Relaxed surfaces of Si3Fe7Cu4 (Cmmm)

Miller indices refer to the conventional cell with roughly a = 4.0 Å, b = 19.8 Å, c = 4.0 Å. A slab's termination, or an adsorbate's site, needn't be the most stable one. Unless it was free, the lattice is the bulk crystal's, which may come from another functional.

A (010) slab (4 Cu, 7 Fe and 3 Si atoms, net moment 15.4 μB), relaxed in RPBE with the first 8 atoms held:
14
Lattice="4.05 0 0 0 4.0504 0 0 0 22.7893" pbc="T T F"
Fe 0 0 5.801
Si 2.025 2.025 5.913
Fe 2.025 0 7.159
Fe 0 2.025 7.16
Si 0 0 8.601
Fe 2.025 2.025 8.601
Fe 2.025 0 10.029
Fe 0 2.025 10.034
Fe 0 0 11.377
Si 2.025 2.025 11.36
Cu 2.025 0 12.92
Cu 0 2.025 12.921
Cu 0 0 14.404
Cu 2.025 2.025 14.415

A (010) slab with H added as an adsorbate (8 Cu, 14 Fe, 1 H and 6 Si atoms, net moment 30.3 μB), relaxed in RPBE with the first 16 atoms held:
29
Lattice="4.05 4.0504 0 -4.05 4.0504 0 0 0 22.7893" pbc="T T F"
Cu 0 0 5.886
Cu -2.025 2.025 5.875
Cu 2.025 2.025 5.875
Cu 0 4.05 5.886
Cu 0 2.025 7.37
Cu -2.025 4.05 7.37
Cu 2.025 4.05 7.37
Cu 0 6.076 7.37
Fe 0 0 8.908
Si -2.025 2.025 8.934
Si 2.025 2.025 8.934
Fe 0 4.05 8.908
Fe 0 2.025 10.255
Fe -2.025 4.05 10.26
Fe 2.025 4.05 10.26
Fe 0 6.076 10.255
Si 0 0 11.685
Fe -2.025 2.025 11.698
Fe 2.025 2.025 11.677
Si 0 4.05 11.685
Fe 0.023 2.025 13.126
Fe 2.025 4.028 13.126
Fe -2.025 4.073 13.126
Fe -0.023 6.076 13.126
Si -2.025 2.025 14.344
Fe 0 0 14.463
Si 2.025 2.025 14.474
Fe 0 4.05 14.463
H 2.025 2.026 16

A (010) slab with H added as an adsorbate (8 Cu, 14 Fe, 1 H and 6 Si atoms, net moment 30.3 μB), relaxed in RPBE with the first 16 atoms held:
29
Lattice="4.05 4.0504 0 -4.05 4.0504 0 0 0 22.7893" pbc="T T F"
Fe 0 0 5.801
Fe 0 4.05 5.801
Si -2.025 2.025 5.913
Si 2.025 2.025 5.913
Fe 0 2.025 7.16
Fe -2.025 4.05 7.159
Fe 2.025 4.05 7.159
Fe 0 6.076 7.16
Si 0 0 8.601
Fe -2.025 2.025 8.601
Fe 2.025 2.025 8.601
Si 0 4.05 8.601
Fe 0 2.025 10.034
Fe -2.025 4.05 10.029
Fe 2.025 4.05 10.029
Fe 0 6.076 10.034
Si -2.003 2.048 11.367
Si 2.057 2.057 11.359
Fe -0.01 4.041 11.364
Fe 4.027 4.028 11.398
Cu 0.083 2.011 12.876
Cu -2.04 4.132 12.876
Cu 1.95 4.158 12.952
Cu 0.108 6.001 12.952
Cu 4.012 4.012 14.343
Cu 2.112 2.112 14.379
Cu -1.909 2.141 14.499
Cu -0.087 3.964 14.5
H -1.009 3.041 15.548

A (010) slab with CH3 added as an adsorbate (1 C, 8 Cu, 14 Fe, 3 H and 6 Si atoms, net moment 30.2 μB), relaxed in RPBE with the first 16 atoms held:
32
Lattice="4.05 4.0504 0 -4.05 4.0504 0 0 0 22.7893" pbc="T T F"
Cu 0 0 5.886
Cu -2.025 2.025 5.875
Cu 2.025 2.025 5.875
Cu 0 4.05 5.886
Cu 0 2.025 7.37
Cu -2.025 4.05 7.37
Cu 2.025 4.05 7.37
Cu 0 6.076 7.37
Fe 0 0 8.908
Si -2.025 2.025 8.934
Si 2.025 2.025 8.934
Fe 0 4.05 8.908
Fe 0 2.025 10.255
Fe -2.025 4.05 10.26
Fe 2.025 4.05 10.26
Fe 0 6.076 10.255
Si 0 0 11.684
Fe -2.025 2.025 11.675
Fe 2.025 2.026 11.699
Si 0 4.05 11.684
Fe -0.029 2.026 13.129
Fe -2.025 4.022 13.128
Fe 2.025 4.079 13.129
Fe 0.028 6.076 13.128
Si 2.025 2.025 14.344
Fe -0.002 0.001 14.445
Fe -0.003 4.053 14.445
Si -2.027 2.027 14.514
C 2.014 6.085 16.467
H -1.037 2.273 16.867
H -2.742 2.78 16.865
H 1.723 5.1 16.867

A (010) slab (8 Cu, 14 Fe and 6 Si atoms, net moment 30.4 μB), relaxed in RPBE with the first 16 atoms held:
28
Lattice="4.05 4.0504 0 -4.05 4.0504 0 0 0 22.7893" pbc="T T F"
Cu 0 0 5.886
Cu -2.025 2.025 5.875
Cu 2.025 2.025 5.875
Cu 0 4.05 5.886
Cu 0 2.025 7.37
Cu -2.025 4.05 7.37
Cu 2.025 4.05 7.37
Cu 0 6.076 7.37
Fe 0 0 8.908
Si -2.025 2.025 8.934
Si 2.025 2.025 8.934
Fe 0 4.05 8.908
Fe 0 2.025 10.255
Fe -2.025 4.05 10.26
Fe 2.025 4.05 10.26
Fe 0 6.076 10.255
Si 0 0 11.686
Fe -2.025 2.025 11.695
Fe 2.025 2.025 11.695
Si 0 4.05 11.686
Fe 0 2.025 13.132
Fe -2.025 4.05 13.132
Fe 2.025 4.051 13.132
Fe 0 6.076 13.131
Si -2.025 2.025 14.372
Si 2.025 2.025 14.369
Fe 0 0 14.483
Fe 0 4.051 14.483
